Relaxed surfaces of NdSnCd (Pnma)

Miller indices refer to the conventional cell with roughly a = 7.7 Å, b = 4.7 Å, c = 8.9 Å. A slab's termination, or an adsorbate's site, needn't be the most stable one. Unless it was free, the lattice is the bulk crystal's, which may come from another functional.

A (210) slab (12 Cd, 12 Nd and 12 Sn atoms), relaxed in RPBE with the first 12 atoms held:
36
Lattice="9.2701 0 0 0 12.1759 0 0 0 23.1859" pbc="T T F"
Sn 0.919 4.055 10.736
Sn 3.716 10.143 10.736
Nd 1.795 0.852 10.933
Nd 2.84 6.94 10.933
Cd 3.878 3.579 11.325
Cd 0.757 9.667 11.325
Cd 5.392 0.102 11.86
Cd 8.513 6.19 11.86
Nd 7.475 2.829 12.252
Nd 6.43 8.917 12.252
Sn 5.555 5.714 12.449
Sn 8.351 11.802 12.449
Sn 1.096 0.377 7.757
Sn 3.539 6.464 7.757
Nd 2.749 3.367 8.107
Nd 1.886 9.455 8.107
Cd 0.481 5.861 8.193
Cd 4.154 11.949 8.193
Cd 8.615 2.832 8.398
Cd 5.29 8.92 8.398
Nd 6.31 5.427 9.229
Nd 7.595 11.515 9.229
Sn 5.657 2.146 9.253
Sn 8.248 8.234 9.253
Sn 3.613 1.535 13.933
Sn 1.022 7.623 13.933
Nd 1.675 4.342 13.957
Nd 2.96 10.43 13.957
Cd 0.655 0.849 14.788
Cd 3.98 6.937 14.788
Cd 5.116 3.908 14.993
Cd 8.789 9.996 14.993
Nd 6.521 0.314 15.079
Nd 7.384 6.402 15.079
Sn 8.174 3.305 15.429
Sn 5.731 9.393 15.429

A (210) slab (12 Cd, 12 Nd and 12 Sn atoms), relaxed in RPBE with the first 20 atoms held:
36
Lattice="9.2701 0 0 0 12.1759 0 0 0 23.1859" pbc="T T F"
Sn 1.096 0.377 6.507
Sn 3.539 6.464 6.507
Nd 2.749 3.367 6.857
Cd 0.481 5.861 6.943
Nd 1.886 9.455 6.857
Cd 4.154 11.949 6.943
Cd 8.615 2.832 7.148
Cd 5.29 8.92 7.148
Sn 5.657 2.146 8.003
Nd 6.31 5.427 7.979
Sn 8.248 8.234 8.003
Nd 7.595 11.515 7.979
Sn 0.919 4.055 9.486
Sn 3.716 10.143 9.486
Nd 1.795 0.852 9.683
Nd 2.84 6.94 9.683
Cd 3.878 3.579 10.075
Cd 0.757 9.667 10.075
Cd 5.392 0.102 10.61
Cd 8.513 6.19 10.61
Nd 7.449 2.826 10.862
Nd 6.456 8.914 10.862
Sn 5.586 5.771 11.08
Sn 8.319 11.859 11.08
Sn 3.61 1.55 12.662
Nd 1.667 4.355 12.686
Sn 1.025 7.638 12.662
Nd 2.968 10.443 12.686
Cd 0.636 0.86 13.461
Cd 3.999 6.948 13.461
Cd 5.12 3.943 13.646
Cd 8.785 10.031 13.646
Nd 6.533 0.344 13.775
Nd 7.372 6.432 13.775
Sn 8.15 3.326 14.077
Sn 5.756 9.414 14.077

A (210) slab with H added as an adsorbate (12 Cd, 1 H, 12 Nd and 12 Sn atoms), relaxed in RPBE with the first 20 atoms held:
37
Lattice="9.2701 0 0 0 12.1759 0 0 0 23.1859" pbc="T T F"
Sn 1.096 0.377 6.507
Sn 3.539 6.464 6.507
Nd 2.749 3.367 6.857
Cd 0.481 5.861 6.943
Nd 1.886 9.455 6.857
Cd 4.154 11.949 6.943
Cd 8.615 2.832 7.148
Cd 5.29 8.92 7.148
Sn 5.657 2.146 8.003
Nd 6.31 5.427 7.979
Sn 8.248 8.234 8.003
Nd 7.595 11.515 7.979
Sn 0.919 4.055 9.486
Sn 3.716 10.143 9.486
Nd 1.795 0.852 9.683
Nd 2.84 6.94 9.683
Cd 3.878 3.579 10.075
Cd 0.757 9.667 10.075
Cd 5.392 0.102 10.61
Cd 8.513 6.19 10.61
Nd 7.443 2.814 10.9
Nd 6.459 8.904 10.858
Sn 5.597 5.747 11.081
Sn 8.293 11.844 11.094
Sn 3.59 1.666 12.466
Nd 1.644 4.339 12.697
Sn 1.075 7.631 12.662
Nd 3.122 10.515 12.815
Cd 0.602 0.815 13.478
Cd 4.02 6.867 13.485
Cd 8.877 10.032 13.641
Cd 5.149 3.9 13.675
Nd 6.365 0.217 13.839
Nd 7.434 6.351 13.783
Sn 8.159 3.253 14.116
Sn 5.912 9.229 14.055
H 4.263 11.8 14.241

A (210) slab with H added as an adsorbate (12 Cd, 1 H, 12 Nd and 12 Sn atoms), relaxed in RPBE with the first 20 atoms held:
37
Lattice="9.2701 0 0 0 12.1759 0 0 0 23.1859" pbc="T T F"
Sn 1.096 0.377 6.507
Sn 3.539 6.464 6.507
Nd 2.749 3.367 6.857
Cd 0.481 5.861 6.943
Nd 1.886 9.455 6.857
Cd 4.154 11.949 6.943
Cd 8.615 2.832 7.148
Cd 5.29 8.92 7.148
Sn 5.657 2.146 8.003
Nd 6.31 5.427 7.979
Sn 8.248 8.234 8.003
Nd 7.595 11.515 7.979
Sn 0.919 4.055 9.486
Sn 3.716 10.143 9.486
Nd 1.795 0.852 9.683
Nd 2.84 6.94 9.683
Cd 3.878 3.579 10.075
Cd 0.757 9.667 10.075
Cd 5.392 0.102 10.61
Cd 8.513 6.19 10.61
Nd 7.461 2.83 10.911
Nd 6.439 8.917 10.872
Sn 5.582 5.771 11.086
Sn 8.318 11.837 11.086
Sn 3.681 1.612 12.623
Sn 1.059 7.597 12.644
Nd 1.673 4.38 12.679
Nd 2.891 10.487 12.702
Cd 0.7 1.109 13.131
Cd 4.021 6.95 13.467
Cd 8.646 9.851 13.458
Cd 5.146 3.982 13.666
Nd 6.447 0.363 13.768
Nd 7.396 6.426 13.772
H 0.894 11.268 13.911
Sn 5.692 9.428 14.142
Sn 8.162 3.318 14.157

A (210) slab with H added as an adsorbate (12 Cd, 1 H, 12 Nd and 12 Sn atoms), relaxed in RPBE with the first 20 atoms held:
37
Lattice="9.2701 0 0 0 12.1759 0 0 0 23.1859" pbc="T T F"
Sn 1.096 0.377 6.507
Sn 3.539 6.464 6.507
Nd 2.749 3.367 6.857
Cd 0.481 5.861 6.943
Nd 1.886 9.455 6.857
Cd 4.154 11.949 6.943
Cd 8.615 2.832 7.148
Cd 5.29 8.92 7.148
Sn 5.657 2.146 8.003
Nd 6.31 5.427 7.979
Sn 8.248 8.234 8.003
Nd 7.595 11.515 7.979
Sn 0.919 4.055 9.486
Sn 3.716 10.143 9.486
Nd 1.795 0.852 9.683
Nd 2.84 6.94 9.683
Cd 3.878 3.579 10.075
Cd 0.757 9.667 10.075
Cd 5.392 0.102 10.61
Cd 8.513 6.19 10.61
Nd 7.438 2.834 10.888
Nd 6.464 8.941 10.853
Sn 5.595 5.783 11.062
Sn 8.314 11.859 11.07
Sn 3.635 1.578 12.654
Nd 1.603 4.337 12.708
Sn 1.01 7.646 12.652
Nd 2.978 10.453 12.688
Cd 0.675 0.913 13.333
Cd 3.952 6.976 13.414
Cd 5.034 4.039 13.636
Nd 7.328 6.501 13.746
Cd 8.811 10.07 13.656
Nd 6.548 0.367 13.792
Sn 5.75 9.419 14.071
Sn 8.054 3.384 14.157
H 7.456 1.996 15.265

A (210) slab with CH3 added as an adsorbate (1 C, 12 Cd, 3 H, 12 Nd and 12 Sn atoms), relaxed in RPBE with the first 20 atoms held:
40
Lattice="9.2701 0 0 0 12.1759 0 0 0 23.1859" pbc="T T F"
Sn 1.096 0.377 6.507
Sn 3.539 6.464 6.507
Nd 2.749 3.367 6.857
Cd 0.481 5.861 6.943
Nd 1.886 9.455 6.857
Cd 4.154 11.949 6.943
Cd 8.615 2.832 7.148
Cd 5.29 8.92 7.148
Sn 5.657 2.146 8.003
Nd 6.31 5.427 7.979
Sn 8.248 8.234 8.003
Nd 7.595 11.515 7.979
Sn 0.919 4.055 9.486
Sn 3.716 10.143 9.486
Nd 1.795 0.852 9.683
Nd 2.84 6.94 9.683
Cd 3.878 3.579 10.075
Cd 0.757 9.667 10.075
Cd 5.392 0.102 10.61
Cd 8.513 6.19 10.61
Nd 7.431 2.838 10.909
Nd 6.471 8.945 10.852
Sn 5.594 5.787 11.059
Sn 8.314 11.861 11.061
Sn 1.009 7.657 12.65
Sn 3.659 1.586 12.66
Nd 1.601 4.359 12.71
Nd 2.982 10.468 12.687
Cd 0.7 0.94 13.277
Cd 3.954 7.013 13.392
Cd 5.023 4.08 13.625
Nd 7.334 6.501 13.732
Cd 8.822 10.083 13.655
Nd 6.579 0.376 13.807
Sn 5.76 9.439 14.067
Sn 8.047 3.346 14.184
C 7.349 1.959 15.965
H 7.824 0.962 16.064
H 6.252 1.895 16.092
H 7.716 2.538 16.821

A (210) slab with CH3 added as an adsorbate (1 C, 12 Cd, 3 H, 12 Nd and 12 Sn atoms), relaxed in RPBE with the first 20 atoms held:
40
Lattice="9.2701 0 0 0 12.1759 0 0 0 23.1859" pbc="T T F"
Sn 1.096 0.377 6.507
Sn 3.539 6.464 6.507
Nd 2.749 3.367 6.857
Cd 0.481 5.861 6.943
Nd 1.886 9.455 6.857
Cd 4.154 11.949 6.943
Cd 8.615 2.832 7.148
Cd 5.29 8.92 7.148
Sn 5.657 2.146 8.003
Nd 6.31 5.427 7.979
Sn 8.248 8.234 8.003
Nd 7.595 11.515 7.979
Sn 0.919 4.055 9.486
Sn 3.716 10.143 9.486
Nd 1.795 0.852 9.683
Nd 2.84 6.94 9.683
Cd 3.878 3.579 10.075
Cd 0.757 9.667 10.075
Cd 5.392 0.102 10.61
Cd 8.513 6.19 10.61
Nd 7.48 2.833 10.877
Nd 6.492 8.939 10.869
Sn 8.333 11.871 11.059
Sn 5.572 5.705 11.161
Nd 1.689 4.42 12.603
Sn 3.658 1.628 12.664
Sn 0.944 7.667 12.68
Nd 2.966 10.589 12.692
Cd 3.963 7.508 12.808
Cd 0.712 0.869 13.398
Cd 5.43 3.747 13.639
Cd 8.821 10.089 13.643
Nd 6.603 0.384 13.757
Nd 7.294 6.339 13.885
Sn 8.385 3.257 14.08
Sn 5.784 9.502 14.071
C 5.415 5.268 15.508
H 5.055 6.314 15.488
H 4.644 4.709 16.06
H 6.324 5.196 16.14
